Relaxed structures from a DFT study of Al substituting for Cu at the coincidence interface of Al-terminated θ-CuAl2(001) with two sheets of graphene

They can include metastable forms and reference structures, such as a clean host or a free molecule. Learned potentials proposed many of the starting structures, and made any amorphous part.

A slab (Al61C80Cu29), relaxed in r2SCAN+rVV10 with the first 58 atoms held:
170
Lattice="5.9905 5.9905 0 -11.981 5.9905 0 0 0 29.23" pbc="T T F"
C -1.664 1.918 9.841
C -3.055 2.309 9.832
C 0.729 2.502 9.838
C -0.66 2.914 9.816
C -5.859 3.106 9.823
C -1.061 4.307 9.814
C -2.451 4.716 9.832
C -7.655 4.902 9.823
C 1.332 4.911 9.85
C -9.041 5.315 9.835
C -0.06 5.302 9.836
C -5.254 5.507 9.826
C 3.722 5.499 9.838
C 2.335 5.91 9.822
C -11.84 6.102 9.85
C -2.864 6.102 9.829
C -4.254 6.506 9.815
C -9.45 6.704 9.817
C -10.842 7.105 9.822
C 1.934 7.302 9.817
C -8.452 7.706 9.832
C 0.545 7.71 9.835
C -4.659 7.897 9.829
C -6.044 8.309 9.832
C -2.257 8.504 9.838
C -8.843 9.097 9.841
C -1.26 9.5 9.814
C -6.454 9.7 9.814
C -7.846 10.1 9.816
C -5.459 10.701 9.836
C 1.737 3.51 9.893
C -3.456 3.708 9.882
C -4.858 4.113 9.86
C -6.648 5.902 9.86
C 4.729 6.506 9.893
C -0.46 6.701 9.895
C -1.862 7.109 9.878
C -7.053 7.305 9.882
C -3.652 8.898 9.878
C -4.059 10.301 9.895
Cu -1.098 0.675 12.141
Cu 1.895 3.673 12.141
Cu -3.961 3.789 12.129
Cu -6.971 6.799 12.129
Cu -0.973 6.787 12.128
Cu -3.974 9.788 12.128
Al -3.086 1.701 13.387
Al -0.11 2.755 13.391
Al -7.935 4.728 13.38
Al -1.942 4.727 13.384
Al 3.975 4.66 13.391
Al -10.982 5.792 13.383
Al -4.933 5.828 13.38
Al 1.022 5.769 13.383
Al -9.06 7.675 13.387
Al -3.03 7.73 13.375
Al -6.034 8.819 13.384
Al -0.043 8.815 13.38
C -0.223 1.535 6.486
C -3.023 2.33 6.486
C -4.416 2.733 6.486
C -0.627 2.929 6.486
C -2.02 3.332 6.485
C 1.77 3.528 6.488
C 0.376 3.931 6.487
C -4.82 4.127 6.487
C -6.213 4.53 6.486
C 2.773 4.53 6.486
C -2.424 4.726 6.486
C -3.817 5.129 6.486
C -9.013 5.325 6.486
C -0.027 5.325 6.487
C -10.406 5.728 6.485
C -1.421 5.728 6.487
C -6.617 5.924 6.487
C 2.369 5.924 6.486
C -8.01 6.327 6.486
C 0.975 6.327 6.486
C -4.221 6.523 6.486
C 4.765 6.523 6.488
C -5.614 6.926 6.486
C 3.371 6.926 6.486
C -10.81 7.122 6.486
C -1.824 7.122 6.488
C -3.218 7.525 6.488
C -8.414 7.721 6.486
C 0.572 7.721 6.486
C -9.807 8.124 6.487
C -0.822 8.125 6.487
C -6.018 8.32 6.486
C -7.411 8.724 6.485
C -3.622 8.919 6.488
C -5.015 9.323 6.487
C -1.225 9.518 6.486
C -2.619 9.922 6.487
C -7.815 10.117 6.486
C -5.419 10.716 6.487
C -6.812 11.12 6.487
Cu -1.04 0.732 14.543
Cu 1.951 3.729 14.524
Cu -3.994 3.764 14.502
Cu -6.997 6.767 14.498
Cu -1.002 6.76 14.504
Cu -4.001 9.758 14.507
Al 0.996 1.696 15.743
Al -1.962 2.78 15.728
Al -6.048 4.715 15.682
Al -0.074 4.693 15.715
Al -9.059 5.819 15.698
Al -3.053 5.806 15.703
Al 2.929 5.78 15.742
Al -4.952 7.708 15.702
Al 1.049 7.693 15.7
Al -7.967 8.8 15.705
Al -1.951 8.806 15.701
Al -6.067 10.701 15.735
Cu -4.001 3.75 16.895
Cu 1.969 3.744 16.928
Cu -1.003 6.746 16.893
Cu -7.01 6.761 16.888
Cu -4.013 9.759 16.898
Cu -1.027 0.751 16.993
Al -4.975 5.785 18.05
Al -3.027 1.727 18.141
Al -7.967 4.715 18.055
Al -1.964 4.703 18.068
Al -10.994 5.78 18.141
Al 1.035 5.797 18.079
Al -9.059 7.696 18.077
Al -3.042 7.718 18.052
Al -6.052 8.8 18.067
Al -0.05 8.79 18.055
Al -0.053 2.76 18.158
Al 3.997 4.736 18.156
Cu -4.021 3.766 19.279
Cu 1.974 3.752 19.323
Cu -7 6.746 19.262
Cu -1.022 6.757 19.267
Cu -3.999 9.734 19.283
Cu -1.018 0.755 19.498
Al -6.073 4.7 20.425
Al -0.087 4.721 20.432
Al -9.028 5.792 20.433
Al -3.074 5.811 20.415
Al -4.949 7.687 20.415
Al 1.006 7.71 20.435
Al -7.941 8.78 20.428
Al -1.95 8.799 20.434
Al -2.014 2.862 20.53
Al 2.874 5.781 20.55
Al -6.009 10.634 20.533
Al 1.081 1.727 20.552
Cu -4.061 3.79 21.718
Cu -6.987 6.736 21.684
Cu -1.039 6.764 21.692
Cu -3.963 9.709 21.724
Cu 1.978 3.756 21.78
Al -1.016 0.759 22.066
Al -7.902 4.694 22.709
Al -4.959 5.831 22.689
Al 0.948 5.793 22.747
Al -3.082 7.653 22.683
Al -0.119 8.808 22.71
Al -3.36 1.753 22.778
Al -0.142 3.14 22.757
Al 4.099 4.37 22.757
Al -2.101 4.835 22.771
Al -10.646 5.766 22.774
Al -8.963 7.715 22.752
Al -5.926 8.661 22.77

A slab (Al61C80Cu29), relaxed in r2SCAN+rVV10 with the first 58 atoms held:
170
Lattice="5.9905 5.9905 0 -11.981 5.9905 0 0 0 29.23" pbc="T T F"
C -1.664 1.918 9.841
C -3.055 2.309 9.832
C 0.729 2.502 9.838
C -0.66 2.914 9.816
C -5.859 3.106 9.823
C -1.061 4.307 9.814
C -2.451 4.716 9.832
C -7.655 4.902 9.823
C 1.332 4.911 9.85
C -9.041 5.315 9.835
C -0.06 5.302 9.836
C -5.254 5.507 9.826
C 3.722 5.499 9.838
C 2.335 5.91 9.822
C -11.84 6.102 9.85
C -2.864 6.102 9.829
C -4.254 6.506 9.815
C -9.45 6.704 9.817
C -10.842 7.105 9.822
C 1.934 7.302 9.817
C -8.452 7.706 9.832
C 0.545 7.71 9.835
C -4.659 7.897 9.829
C -6.044 8.309 9.832
C -2.257 8.504 9.838
C -8.843 9.097 9.841
C -1.26 9.5 9.814
C -6.454 9.7 9.814
C -7.846 10.1 9.816
C -5.459 10.701 9.836
C 1.737 3.51 9.893
C -3.456 3.708 9.882
C -4.858 4.113 9.86
C -6.648 5.902 9.86
C 4.729 6.506 9.893
C -0.46 6.701 9.895
C -1.862 7.109 9.878
C -7.053 7.305 9.882
C -3.652 8.898 9.878
C -4.059 10.301 9.895
Cu -1.098 0.675 12.141
Cu 1.895 3.673 12.141
Cu -3.961 3.789 12.129
Cu -6.971 6.799 12.129
Cu -0.973 6.787 12.128
Cu -3.974 9.788 12.128
Al -3.086 1.701 13.387
Al -0.11 2.755 13.391
Al -7.935 4.728 13.38
Al -1.942 4.727 13.384
Al 3.975 4.66 13.391
Al -10.982 5.792 13.383
Al -4.933 5.828 13.38
Al 1.022 5.769 13.383
Al -9.06 7.675 13.387
Al -3.03 7.73 13.375
Al -6.034 8.819 13.384
Al -0.043 8.815 13.38
C -0.098 1.51 6.483
C -2.898 2.305 6.483
C -4.291 2.709 6.483
C -0.502 2.904 6.482
C -1.895 3.308 6.482
C 1.894 3.503 6.485
C 0.501 3.906 6.484
C -4.695 4.103 6.484
C -6.089 4.506 6.483
C 2.897 4.506 6.483
C -2.299 4.702 6.483
C -3.692 5.105 6.483
C -8.888 5.301 6.483
C 0.097 5.301 6.483
C -10.282 5.704 6.482
C -1.296 5.704 6.484
C -6.492 5.9 6.483
C 2.493 5.9 6.482
C -7.886 6.303 6.483
C 1.1 6.303 6.482
C -4.096 6.499 6.483
C 4.89 6.499 6.485
C -5.489 6.902 6.483
C 3.496 6.902 6.483
C -10.685 7.098 6.482
C -1.7 7.098 6.485
C -3.094 7.501 6.485
C -8.289 7.697 6.483
C 0.696 7.697 6.483
C -9.683 8.1 6.483
C -0.697 8.1 6.484
C -5.893 8.296 6.483
C -7.287 8.699 6.482
C -3.497 8.895 6.485
C -4.89 9.298 6.484
C -1.101 9.494 6.482
C -2.494 9.897 6.483
C -7.69 10.093 6.482
C -5.294 10.692 6.484
C -6.688 11.095 6.484
Cu -1.038 0.726 14.514
Cu 1.954 3.726 14.512
Cu -4.001 3.769 14.498
Cu -6.995 6.763 14.509
Cu -1.008 6.768 14.504
Cu -3.998 9.755 14.536
Al 1.028 1.675 15.707
Al -1.964 2.795 15.694
Al -6.056 4.718 15.693
Al -0.079 4.701 15.702
Al -9.038 5.787 15.736
Al -3.067 5.824 15.697
Al 2.915 5.786 15.709
Al -4.958 7.725 15.736
Al 1.033 7.703 15.699
Al -7.954 8.788 15.704
Al -1.97 8.812 15.732
Al -6.044 10.679 15.735
Cu -1.016 0.742 16.903
Cu 1.979 3.735 16.897
Cu -4.014 3.764 16.886
Cu -7.001 6.754 16.92
Cu -1.02 6.76 16.893
Cu -4.008 9.75 16.991
Al -3.043 1.722 18.055
Al -0.063 2.781 18.062
Al -1.969 4.72 18.05
Al 4.024 4.696 18.074
Al -10.975 5.762 18.144
Al -4.958 5.809 18.068
Al 1.014 5.785 18.052
Al -9.048 7.688 18.078
Al -3.037 7.74 18.137
Al -0.066 8.8 18.061
Al -7.993 4.726 18.154
Al -6.011 8.777 18.157
Cu -1.03 0.762 19.291
Cu -4 3.751 19.257
Cu 1.971 3.757 19.267
Cu -7.001 6.748 19.319
Cu -0.999 6.743 19.275
Cu -4.007 9.747 19.499
Al 1.019 1.727 20.435
Al -1.958 2.813 20.429
Al -6.034 4.689 20.42
Al -0.075 4.689 20.425
Al -3.047 5.784 20.426
Al 2.916 5.811 20.421
Al 1.042 7.689 20.409
Al -7.971 8.803 20.429
Al -4.976 7.651 20.55
Al -1.898 8.75 20.527
Al -6.116 10.737 20.539
Al -9.025 5.853 20.555
Cu -1.051 0.797 21.74
Cu -3.994 3.734 21.676
Cu 1.958 3.773 21.687
Cu -0.977 6.701 21.711
Cu -7 6.736 21.778
Al -4.006 9.751 22.072
Al -3.105 1.7 22.686
Al -0.094 2.864 22.704
Al -7.588 4.592 22.745
Al -1.962 4.665 22.708
Al -4.949 5.718 22.737
Al 1.067 5.807 22.684
Al 3.895 4.81 22.767
Al -10.963 6.119 22.77
Al -3.007 7.414 22.777
Al -9.02 7.81 22.765
Al 0.104 8.627 22.793
Al -6.378 8.852 22.759

A slab (Al60C80Cu30), relaxed in r2SCAN+rVV10 with the first 58 atoms held:
170
Lattice="5.9905 5.9905 0 -11.981 5.9905 0 0 0 29.23" pbc="T T F"
C -1.664 1.918 9.841
C -3.055 2.309 9.832
C 0.729 2.502 9.838
C -0.66 2.914 9.816
C -5.859 3.106 9.823
C -1.061 4.307 9.814
C -2.451 4.716 9.832
C -7.655 4.902 9.823
C 1.332 4.911 9.85
C -9.041 5.315 9.835
C -0.06 5.302 9.836
C -5.254 5.507 9.826
C 3.722 5.499 9.838
C 2.335 5.91 9.822
C -11.84 6.102 9.85
C -2.864 6.102 9.829
C -4.254 6.506 9.815
C -9.45 6.704 9.817
C -10.842 7.105 9.822
C 1.934 7.302 9.817
C -8.452 7.706 9.832
C 0.545 7.71 9.835
C -4.659 7.897 9.829
C -6.044 8.309 9.832
C -2.257 8.504 9.838
C -8.843 9.097 9.841
C -1.26 9.5 9.814
C -6.454 9.7 9.814
C -7.846 10.1 9.816
C -5.459 10.701 9.836
C 1.737 3.51 9.893
C -3.456 3.708 9.882
C -4.858 4.113 9.86
C -6.648 5.902 9.86
C 4.729 6.506 9.893
C -0.46 6.701 9.895
C -1.862 7.109 9.878
C -7.053 7.305 9.882
C -3.652 8.898 9.878
C -4.059 10.301 9.895
Cu -1.098 0.675 12.141
Cu 1.895 3.673 12.141
Cu -3.961 3.789 12.129
Cu -6.971 6.799 12.129
Cu -0.973 6.787 12.128
Cu -3.974 9.788 12.128
Al -3.086 1.701 13.387
Al -0.11 2.755 13.391
Al -7.935 4.728 13.38
Al -1.942 4.727 13.384
Al 3.975 4.66 13.391
Al -10.982 5.792 13.383
Al -4.933 5.828 13.38
Al 1.022 5.769 13.383
Al -9.06 7.675 13.387
Al -3.03 7.73 13.375
Al -6.034 8.819 13.384
Al -0.043 8.815 13.38
C -1.183 0.612 6.483
C -0.18 1.614 6.481
C -2.98 2.409 6.481
C -4.373 2.812 6.481
C -0.584 3.008 6.48
C -1.977 3.411 6.48
C -7.173 3.607 6.481
C 1.812 3.607 6.483
C 0.419 4.01 6.482
C -4.777 4.206 6.482
C -6.171 4.609 6.481
C 2.815 4.609 6.481
C -2.381 4.805 6.481
C -3.774 5.208 6.481
C -8.97 5.404 6.481
C 0.015 5.404 6.482
C -10.364 5.807 6.48
C -1.378 5.808 6.482
C -6.574 6.003 6.482
C 2.412 6.003 6.48
C -7.968 6.406 6.481
C 1.018 6.406 6.48
C -4.178 6.602 6.481
C -5.571 7.005 6.481
C 3.414 7.005 6.481
C -10.768 7.201 6.48
C -1.782 7.201 6.483
C -3.175 7.604 6.483
C -8.371 7.8 6.481
C 0.614 7.8 6.481
C -9.765 8.204 6.482
C -0.779 8.204 6.481
C -5.975 8.399 6.481
C -7.368 8.803 6.48
C -3.579 8.998 6.483
C -4.972 9.402 6.482
C -2.576 10.001 6.481
C -7.772 10.196 6.481
C -5.376 10.795 6.482
C -6.77 11.199 6.482
Cu -1.038 0.729 14.508
Cu 1.954 3.73 14.508
Cu -4.001 3.77 14.501
Cu -6.994 6.761 14.506
Cu -1.008 6.767 14.506
Cu -3.996 9.755 14.528
Al 1.031 1.679 15.703
Al -1.967 2.803 15.692
Al -6.057 4.713 15.7
Al -0.08 4.706 15.704
Al -9.036 5.789 15.732
Al -3.065 5.825 15.704
Al 2.908 5.795 15.705
Al -4.95 7.72 15.727
Al 1.028 7.714 15.709
Al -7.951 8.789 15.697
Al -1.969 8.806 15.74
Al -6.046 10.682 15.724
Cu -1.018 0.752 16.889
Cu 1.977 3.743 16.888
Cu -4.019 3.774 16.894
Cu -6.991 6.749 16.91
Cu -1.024 6.763 16.901
Cu -4.005 9.749 16.968
Al -3.048 1.736 18.055
Al -0.064 2.797 18.055
Al -1.98 4.734 18.066
Al 4.018 4.711 18.064
Al -10.968 5.781 18.11
Al -4.939 5.829 18.087
Al 1.018 5.791 18.056
Al -9.039 7.702 18.065
Al -6.018 8.786 18.126
Al -0.075 8.791 18.099
Al -7.989 4.711 18.16
Al -2.98 7.798 18.226
Cu -1.023 0.779 19.266
Cu -4.015 3.765 19.271
Cu 1.976 3.763 19.261
Cu -0.977 6.729 19.289
Cu -6.998 6.759 19.297
Cu -4.04 9.783 19.437
Al 1.032 1.73 20.43
Al -1.972 2.821 20.422
Al -6.125 4.643 20.426
Al -0.069 4.68 20.428
Al -3.031 5.79 20.425
Al 2.931 5.819 20.41
Al 1.037 7.693 20.427
Al -7.967 8.82 20.414
Al -9.003 5.856 20.512
Al -4.951 7.652 20.495
Cu -1.878 8.824 20.478
Al -6.122 10.752 20.494
Cu -1.025 0.81 21.701
Cu -4.032 3.724 21.691
Cu 1.971 3.77 21.685
Cu -0.949 6.672 21.707
Cu -6.975 6.804 21.745
Al -3.955 9.732 21.924
Al -0.136 8.763 22.629
Al -3.067 1.719 22.697
Al -0.1 2.871 22.686
Al -1.992 4.658 22.708
Al -4.929 5.766 22.691
Al 1.113 5.832 22.669
Al -10.958 6.045 22.743
Al -2.958 7.457 22.69
Al -9.037 7.77 22.727
Al -6.361 8.945 22.701
Al -7.704 4.767 22.794
Al 3.875 4.876 22.787
